Relaxed surfaces of BaLiBO3 (P213)

Miller indices refer to the conventional cell with roughly a = 6.7 Å. A slab's termination, or an adsorbate's site, needn't be the most stable one. Unless it was free, the lattice is the bulk crystal's, which may come from another functional.

A (301) slab (20 B, 20 Ba, 20 Li and 60 O atoms), relaxed in r2SCAN with the first 49 atoms held:
120
Lattice="6.8271 0 0 0 21.589 0 0 0 28.1253" pbc="T T F"
Ba 0.768 11.28 11.883
O 6.395 4.845 12.13
O 3.845 15.903 12.218
O 5.259 2.745 12.282
O 3.037 9.889 12.262
B 2.865 6.13 12.377
Ba 2.645 2.267 12.477
Ba 6.059 7.448 12.585
B 6.279 3.585 12.685
O 1.846 6.971 12.78
O 0.432 15.401 12.844
O 6.45 21.415 12.8
O 2.982 4.87 12.932
Ba 4.182 20.024 13.179
Li 2.342 14.711 13.347
B 3.962 16.578 13.417
Li 4.485 11.071 13.472
O 0.377 3.152 13.615
O 3.79 13.039 13.606
O 4.981 17.492 13.6
O 1.568 20.289 13.621
Li 1.072 5.121 13.749
B 0.548 21.203 13.804
Li 5.755 1.481 13.874
Ba 0.768 17.757 14.042
O 6.395 11.321 14.289
O 3.845 0.791 14.377
O 5.259 9.221 14.441
O 3.037 16.366 14.421
B 2.865 12.607 14.536
Ba 2.645 8.743 14.636
Ba 6.059 13.925 14.744
B 6.279 10.062 14.844
O 1.846 13.447 14.939
O 0.432 0.289 15.003
O 6.45 6.303 14.959
O 2.982 11.347 15.091
Ba 4.182 4.911 15.338
Li 2.342 21.187 15.506
B 3.962 1.466 15.576
Li 4.485 17.547 15.631
O 4.981 2.38 15.758
O 1.568 5.177 15.78
O 0.377 9.629 15.774
O 3.79 19.516 15.765
Li 1.072 11.598 15.908
B 0.548 6.091 15.962
Li 5.755 7.958 16.033
Ba 0.768 2.645 16.201
O 6.209 8.086 8.747
Ba 3.87 7.121 8.826
O 5.104 2.605 8.852
Li 3.467 1.606 8.961
B 4.294 3.624 9.281
O 3.865 21.449 9.417
O 4.83 4.884 9.452
O 2.954 3.364 9.618
O 1.397 7.074 9.606
B 0.43 8.055 9.612
Li 4.604 19.696 9.638
Ba 0.563 4.677 9.655
Li 5.633 9.612 9.767
O 3.797 9.353 10.077
O 5.136 17.845 10.207
O 6.384 19.872 10.206
Ba 6.211 0.811 10.348
B 2.876 21.075 10.289
Ba 2.642 17.255 10.391
O 0.462 9.012 10.648
B 6.259 18.558 10.584
O 1.952 0.374 10.776
O 6.291 14.557 10.839
O 2.894 19.759 10.764
Ba 4.096 13.471 11.063
Li 2.307 8.239 11.226
B 3.93 10.068 11.229
Li 4.543 4.798 11.42
O 4.995 10.97 11.367
O 0.402 17.995 11.402
O 3.825 6.614 11.518
O 1.616 13.768 11.55
Li 5.767 16.447 11.627
Li 1.046 20.139 11.576
B 0.503 14.585 11.715
O 3.923 7.305 16.483
O 5.347 15.701 16.481
O 6.375 17.867 16.485
O 3.014 1.245 16.555
B 2.882 19.065 16.699
Ba 6.072 20.449 16.83
Ba 2.797 15.283 16.888
B 6.302 16.561 16.969
O 0.364 6.72 17.182
O 2.969 17.789 17.171
O 1.844 19.887 17.15
Ba 4.317 11.31 17.418
O 6.689 12.618 17.518
B 3.928 8.006 17.689
Li 1.168 17.929 17.673
Li 4.44 2.452 17.819
Li 2.325 6.087 17.802
O 4.967 8.925 17.886
O 1.809 11.251 17.869
O 0.441 16.158 17.852
O 3.778 4.548 17.959
B 1.179 12.468 18.027
Li 0.157 14.409 18.344
Ba 0.727 9.047 18.358
O 5.26 0.598 18.519
O 1.828 13.541 18.545
O 2.928 7.826 18.59
O 6.253 2.765 18.666
B 2.817 3.961 18.778
Ba 2.811 0.104 18.956
B 6.278 1.392 18.979
Ba 6.008 5.265 19.006
O 1.66 4.644 19.102
O 2.98 2.665 19.194
O 0.553 0.905 19.606
Li 1.158 2.754 19.652

A (110) slab (20 B, 20 Ba, 20 Li and 60 O atoms), relaxed in r2SCAN:
120
Lattice="6.8271 0 0 0 9.6549 0 0 0 39.6961" pbc="T T F"
O 1.155 9.102 8.032
Ba 3.344 7.837 8.43
Ba 2.207 1.719 8.826
B 0.329 8.474 8.949
O 5.773 8.459 8.903
O 4.877 2.263 9.034
Li 4.315 4.078 9.493
B 5.976 2.692 9.748
Li 5.327 0.475 9.833
O 6.116 4.03 10.048
O 3.456 5.83 10.03
O 0.955 7.822 10.019
O 0.059 1.777 10.272
O 3.319 0.05 10.416
O 2.712 3.62 10.504
B 2.601 4.962 10.73
Li 2.28 7.125 11.024
Ba 5.992 6.303 11.227
Li 0.781 3.484 11.469
B 3.89 9.1 11.528
O 1.736 5.461 11.668
O 5.147 9.478 11.916
Ba 0.87 0.093 12.238
O 3.172 8.183 12.263
Ba 4.186 2.444 12.623
O 6.43 3.715 13.066
O 1.595 2.406 13.218
B 0.604 3.159 13.827
Li 4.725 8.715 13.799
O 5.459 6.676 13.856
Ba 2.799 6.166 14.011
O 6.66 8.644 14.508
B 6.487 7.271 14.566
O 3.966 0.788 14.685
Li 5.862 4.815 14.671
O 3.946 3.934 14.854
O 0.608 3.307 15.202
Li 2.467 2.445 15.314
O 0.528 6.504 15.315
B 3.076 0.02 15.411
O 3.249 8.303 15.462
O 2.056 0.607 16.134
Ba 6.243 1.076 16.135
B 4.078 4.038 16.228
Li 1.285 8.17 16.26
O 5.092 4.799 16.771
O 3.158 3.423 17.052
Ba 0.888 4.832 17.33
Ba 4.387 7.242 17.611
O 6.673 8.69 17.816
O 1.769 7.286 18.07
Ba 2.797 1.323 18.61
O 5.422 1.857 18.613
Li 4.604 3.931 18.642
B 0.745 8.022 18.63
B 6.421 2.423 19.382
Li 5.937 0.031 19.508
O 6.516 3.798 19.491
O 3.932 5.626 19.679
O 4.011 8.834 19.694
O 0.518 1.615 20.017
O 0.597 8.062 20.002
O 3.103 3.443 20.205
Li 2.524 7.21 20.188
B 3.007 4.818 20.314
Li 1.19 3.31 21.054
O 2.009 5.384 21.083
Ba 6.211 5.918 21.086
B 4.158 8.874 21.066
O 5.182 9.61 21.626
O 3.259 8.206 21.88
Ba 0.973 -0.001 22.085
Ba 4.301 2.409 22.366
O 6.572 3.818 22.645
O 1.679 2.442 22.925
Li 4.699 8.726 23.436
B 0.665 3.203 23.469
Ba 2.829 6.165 23.562
O 5.469 6.635 23.563
O 6.662 8.593 24.234
B 6.489 7.221 24.285
O 3.942 0.738 24.381
Li 5.881 4.797 24.383
O 4.022 3.934 24.494
O 0.532 3.307 24.842
Li 2.448 2.426 25.025
O 0.552 6.453 25.011
B 3.074 9.625 25.13
O 3.247 8.252 25.188
Ba 6.213 1.075 25.686
O 2.046 0.565 25.84
B 4.018 4.082 25.87
Li 1.311 8.181 25.897
O 5.009 4.836 26.479
O 3.016 3.526 26.63
Ba 0.773 4.798 27.073
O 6.586 8.713 27.433
Ba 4.283 7.148 27.458
O 1.733 7.418 27.78
O 5.15 1.78 28.029
Li 4.194 3.757 28.227
B 0.477 7.796 28.168
Ba 2.578 0.938 28.469
Li 5.693 0.117 28.672
B 6.014 2.28 28.966
O 6.126 3.621 29.192
O 6.733 7.191 29.28
O 3.473 5.464 29.424
O 2.703 3.211 29.648
O 0.042 1.411 29.666
O 4.368 9.074 29.677
B 2.563 4.55 29.948
Li 1.914 6.766 29.863
Li 0.902 3.164 30.203
O 1.464 4.978 30.662
B 3.743 8.422 30.747
O 2.36 8.437 30.793
Ba 5.621 5.523 30.87
Ba 6.757 9.059 31.266
O 4.569 7.794 31.664

A (210) slab (16 B, 16 Ba, 16 Li and 48 O atoms), relaxed in r2SCAN with the first 34 atoms held:
96
Lattice="6.8271 0 0 0 15.2658 0 0 0 28.6996" pbc="T T F"
O 1.568 13.957 12.293
O 0.377 7.95 12.384
O 6.45 0.069 12.508
O 6.395 10.197 12.53
B 3.962 5.371 12.578
O 3.037 4.511 13.138
O 2.982 9.648 13.116
B 0.548 14.475 13.068
O 3.79 11.895 13.262
O 4.981 5.888 13.353
B 2.865 10.931 13.614
Ba 0.768 5.763 13.854
Li 1.072 9.248 13.871
Ba 2.645 2.023 14.006
O 5.259 2.498 14.206
Li 2.342 13.26 14.261
O 3.845 14.902 14.306
Li 5.755 0.479 14.438
O 0.432 14.103 14.394
O 1.846 11.241 14.493
Ba 6.059 11.717 14.693
Li 4.485 4.491 14.829
Ba 4.182 7.976 14.846
B 6.279 2.808 15.085
O 1.568 7.851 15.346
O 0.377 1.844 15.437
O 6.395 4.091 15.584
O 6.45 9.228 15.562
B 3.962 14.53 15.631
B 0.548 8.368 16.122
O 2.982 3.542 16.169
O 3.037 13.67 16.191
O 3.79 5.789 16.316
O 4.981 15.048 16.406
Ba 2.229 14.583 8.01
O 4.819 14.909 8.187
Ba 3.924 5.036 8.746
Li 5.008 13.023 8.732
B 5.991 15.014 8.933
O 3.027 12.574 9.038
O 6.796 13.887 9.042
Li 4.434 1.25 9.186
O 6.313 4.796 9.243
O 1.624 5.975 9.271
O 6.266 0.903 9.614
B 3.601 11.549 9.793
O 3.559 2.814 9.935
B 0.572 5.338 9.884
O 2.765 0.59 10.112
O 2.85 10.494 10.199
O 4.905 11.772 10.209
B 2.655 1.917 10.493
Ba 0.687 11.876 10.753
Ba 2.56 8.037 10.921
Li 0.851 0.292 10.983
O 3.927 5.639 11.231
O 0.604 5.171 11.295
O 1.747 2.294 11.438
Ba 5.997 2.932 11.397
Li 2.308 4.24 11.369
O 5.126 8.506 11.377
Li 5.734 6.664 11.59
Li 4.448 10.399 11.782
Ba 4.125 14.06 11.802
B 6.232 8.893 12.081
B 2.818 4.846 16.618
Li 1.034 3.34 16.917
Ba 0.712 14.945 16.898
Li 2.321 7.075 17.109
O 1.712 5.233 17.323
Li 5.721 9.499 17.33
Ba 2.584 10.807 17.302
O 5.16 11.445 17.262
O 4.018 8.568 17.404
O 0.513 8.1 17.469
Li 4.264 13.447 17.717
Ba 5.973 5.702 17.778
Ba 4.1 1.863 17.946
B 6.068 11.822 18.207
O 1.491 1.967 18.491
O 6.264 3.245 18.501
O 6.178 13.149 18.588
B 3.986 8.401 18.816
O 0.145 10.925 18.765
B 0.187 2.19 18.907
O 2.852 12.836 19.086
O 5.037 7.765 19.428
O 2.899 8.943 19.457
Li 1.02 12.489 19.513
O 6.44 1.165 19.662
O 3.382 15.118 19.657
B 2.577 13.991 19.767
Li 1.594 0.716 19.967
Ba 0.51 8.703 19.954
O 1.406 14.096 20.512
Ba 5.642 14.422 20.689

A (210) slab (24 B, 24 Ba, 24 Li and 72 O atoms), relaxed in r2SCAN with the first 34 atoms held:
144
Lattice="6.8271 0 0 0 15.2658 0 0 0 34.8059" pbc="T T F"
O 1.568 7.851 15.346
O 0.377 1.844 15.437
O 6.395 4.091 15.584
O 6.45 9.228 15.562
B 3.962 14.53 15.631
B 0.548 8.368 16.122
O 2.982 3.542 16.169
O 3.037 13.67 16.191
O 3.79 5.789 16.316
O 4.981 15.048 16.406
B 2.865 4.825 16.668
Li 1.072 3.142 16.924
Ba 0.768 14.922 16.907
Ba 2.645 11.182 17.059
Li 2.342 7.154 17.314
O 5.259 11.658 17.259
O 0.432 7.997 17.447
O 3.845 8.795 17.359
O 1.846 5.134 17.547
Li 5.755 9.639 17.492
Ba 6.059 5.61 17.746
Ba 4.182 1.87 17.899
Li 4.485 13.65 17.882
B 6.279 11.967 18.138
O 1.568 1.744 18.4
O 0.377 11.004 18.49
O 6.45 3.122 18.615
O 6.395 13.25 18.637
B 3.962 8.424 18.684
B 0.548 2.262 19.175
O 3.037 7.564 19.244
O 2.982 12.701 19.222
O 3.79 14.948 19.369
O 4.981 8.942 19.459
Ba 2.193 14.53 8.038
O 4.771 14.783 8.189
Li 4.935 12.89 8.702
Ba 4.085 4.949 8.782
B 5.998 14.84 8.843
O 6.754 13.68 8.891
O 2.958 12.456 9.054
Li 4.514 1.121 9.173
O 6.502 4.713 9.259
O 1.8 5.912 9.323
O 6.383 0.723 9.487
B 3.554 11.436 9.8
O 3.704 2.685 9.867
B 0.724 5.297 9.923
O 2.764 0.531 10.155
O 2.844 10.349 10.201
O 4.852 11.686 10.218
B 2.756 1.878 10.486
Ba 0.638 11.74 10.643
Li 0.846 0.145 10.926
Ba 2.61 7.908 11.011
Ba 6.122 2.884 11.341
O 0.711 5.208 11.34
O 4.144 5.411 11.288
O 1.904 2.354 11.443
Li 2.412 4.278 11.465
O 5.141 8.39 11.482
Li 5.871 6.571 11.675
Li 4.446 10.335 11.788
Ba 4.053 13.997 11.782
O 1.395 13.826 12.139
B 6.25 8.84 12.151
O 6.411 0.076 12.464
O 0.421 7.945 12.5
O 6.376 10.173 12.514
B 4.129 5.279 12.662
B 0.477 14.427 12.995
O 2.993 9.642 13.198
O 3.104 4.578 13.263
O 3.747 11.913 13.262
O 5.115 5.851 13.421
B 2.847 10.933 13.642
Li 1.11 9.233 13.885
Ba 2.686 2.031 14.021
Ba 0.861 5.759 13.983
O 5.338 2.548 14.087
Li 5.788 0.534 14.321
Li 2.303 13.225 14.317
O 0.45 14.102 14.336
O 3.83 14.905 14.301
O 1.829 11.255 14.525
Ba 6.055 11.699 14.653
Ba 4.212 7.977 14.833
Li 4.533 4.503 14.882
B 6.305 2.82 15.037
B 2.891 13.973 19.769
Li 1.12 12.29 19.923
Ba 0.798 8.815 19.973
Ba 2.642 5.093 20.153
O 5.243 5.538 20.281
Li 2.375 0.992 20.485
O 0.417 1.887 20.505
O 3.864 2.69 20.47
Li 5.716 3.567 20.489
O 1.924 14.244 20.719
Ba 4.274 11.033 20.823
Ba 6.1 14.761 20.785
Li 4.524 7.559 20.921
B 6.26 5.859 21.164
O 1.702 10.941 21.385
O 0.334 4.879 21.544
O 6.518 12.214 21.543
O 6.406 7.151 21.608
B 3.89 2.365 21.811
B 0.715 11.514 22.144
O 2.998 1.451 22.342
O 2.962 6.619 22.292
O 3.835 8.848 22.306
O 4.808 2.966 22.667
B 2.837 7.952 22.655
Ba 0.639 2.796 23.024
Li 1.032 6.457 23.018
Li 2.457 10.221 23.131
O 1.727 8.402 23.324
Li 5.826 12.515 23.341
O 5.318 14.438 23.363
O 0.731 11.381 23.518
O 4.125 11.584 23.466
Ba 2.709 13.908 23.465
Ba 6.023 8.884 23.795
Li 4.26 1.382 23.879
Ba 4.052 5.052 24.163
B 6.169 14.914 24.32
O 1.439 5.106 24.588
O 6.257 6.443 24.605
O 6.178 0.995 24.651
B 4.138 11.495 24.883
O 0.29 14.107 24.939
B 0.14 5.356 25.005
O 2.969 0.804 25.319
O 5.213 10.88 25.483
O 3.088 12.08 25.547
Li 1.1 0.405 25.633
O 6.371 4.336 25.752
O 3.34 3.112 25.915
B 2.584 1.953 25.963
Ba 0.671 11.843 26.024
Li 1.521 3.902 26.104
O 1.357 2.009 26.617
Ba 5.607 2.262 26.768

A (302) slab (24 B, 24 Ba, 24 Li and 72 O atoms), relaxed in r2SCAN with the first 60 atoms held:
144
Lattice="6.8271 0 0 0 24.6153 0 0 0 27.7554" pbc="T T F"
Li 4.485 5.273 11.687
O 3.845 10.265 11.748
O 1.846 16.647 11.834
Ba 6.059 17.16 11.771
O 6.45 0.282 11.866
Ba 4.182 23.456 11.866
O 5.259 3.234 12.135
O 3.037 19.599 12.102
Ba 0.768 21.041 12.103
Ba 2.645 2.722 12.197
O 0.432 9.616 12.22
O 3.79 7.137 12.334
Li 1.072 14.608 12.281
O 1.568 23.595 12.363
O 6.395 5.3 12.54
Li 2.342 8.818 12.524
B 6.279 3.939 12.744
B 0.548 24.429 12.779
B 2.865 6.475 13.118
B 3.962 10.601 13.083
Li 5.755 1.596 13.338
O 2.982 5.114 13.321
O 0.377 3.277 13.528
O 4.981 11.435 13.499
O 3.845 0.798 13.642
Li 4.485 20.421 13.58
O 1.846 7.18 13.727
Ba 6.059 7.692 13.665
Ba 4.182 13.988 13.759
O 6.45 15.43 13.76
O 3.037 10.132 13.996
Ba 0.768 11.574 13.996
O 5.259 18.382 14.028
O 0.432 0.149 14.114
Ba 2.645 17.87 14.091
Li 1.072 5.141 14.175
O 3.79 22.285 14.227
O 1.568 14.127 14.256
O 6.395 20.448 14.434
Li 2.342 23.966 14.417
B 6.279 19.087 14.638
B 0.548 14.961 14.672
B 3.962 1.133 14.976
B 2.865 21.623 15.011
Li 5.755 16.744 15.232
O 2.982 20.262 15.215
O 4.981 1.967 15.393
O 0.377 18.425 15.422
Li 4.485 10.954 15.474
O 3.845 15.946 15.535
O 1.846 22.328 15.621
Ba 6.059 22.84 15.558
Ba 4.182 4.521 15.653
O 6.45 5.963 15.653
O 3.037 0.665 15.889
Ba 0.768 2.107 15.89
O 5.259 8.915 15.922
Ba 2.645 8.402 15.984
O 0.432 15.297 16.007
Li 1.072 20.289 16.068
Ba 4.038 17.8 8.135
O 6.221 18.836 8.217
O 1.802 18.88 8.165
Li 4.543 24.039 8.401
Ba 2.57 21.416 8.451
O 5.065 22.117 8.513
O 3.887 1.194 8.573
O 5.055 3.947 8.65
Li 3.396 2.996 8.756
B 0.602 18.857 8.857
B 6.204 22.702 9.028
O 6.346 24.064 8.991
B 2.866 0.684 9.33
B 4.486 4.887 9.43
Li 5.706 20.409 9.387
O 2.815 23.924 9.534
Ba 6.202 1.879 9.706
O 0.349 21.937 9.665
O 1.981 1.552 9.947
O 3.179 4.688 9.947
O 5.182 6.013 9.853
O 3.949 19.648 9.929
Ba 4.136 8.281 9.988
O 6.332 9.549 10.027
Ba 0.869 5.926 10.331
Li 4.516 14.658 10.336
O 3.695 16.465 10.3
O 0.609 18.946 10.263
Ba 2.595 12.076 10.4
O 5.067 12.761 10.415
Li 1.012 23.93 10.35
O 1.57 8.387 10.517
Li 2.352 18.373 10.728
B 0.495 9.197 10.888
B 6.201 13.368 10.936
O 6.285 14.737 10.921
B 2.762 15.892 11.153
B 4.019 20.049 11.241
Li 5.756 11.007 11.301
O 2.858 14.515 11.367
O 0.376 12.615 11.538
O 5.005 20.887 11.695
O 1.591 4.675 16.061
O 3.789 12.947 16.218
O 6.271 11.047 16.389
B 0.606 5.513 16.515
Li 2.342 14.555 16.454
B 6.175 9.67 16.603
O 2.872 10.825 16.835
B 2.788 12.194 16.82
B 3.909 16.365 16.868
Li 5.765 7.19 17.027
O 4.984 17.175 17.238
O 1.654 12.801 17.34
Li 4.425 1.632 17.405
Li 1.103 10.904 17.419
Ba 6.009 13.486 17.355
Ba 4.282 19.636 17.425
O 4.023 6.616 17.493
O 0.282 9.098 17.455
O 2.919 16.013 17.728
O 0.535 5.914 17.826
Ba 0.722 17.281 17.767
O 6.593 20.874 17.808
O 5.394 24.01 17.808
O 1.768 19.549 17.902
Ba 2.789 23.683 18.05
O 3.762 3.625 18.09
O 6.229 1.638 18.222
B 1.072 20.675 18.326
B 6.279 0.263 18.426
Li 2.293 5.153 18.368
B 2.791 2.86 18.728
O 2.933 1.498 18.765
B 4.015 6.705 18.898
Li 6.81 22.566 18.999
O 1.641 21.615 19.106
O 1.652 3.445 19.242
O 0.474 24.368 19.182
Ba 5.984 4.146 19.305
Li 1.129 1.523 19.354
O 2.807 6.726 19.539
O 5.216 6.682 19.59
Ba 0.625 7.762 19.62
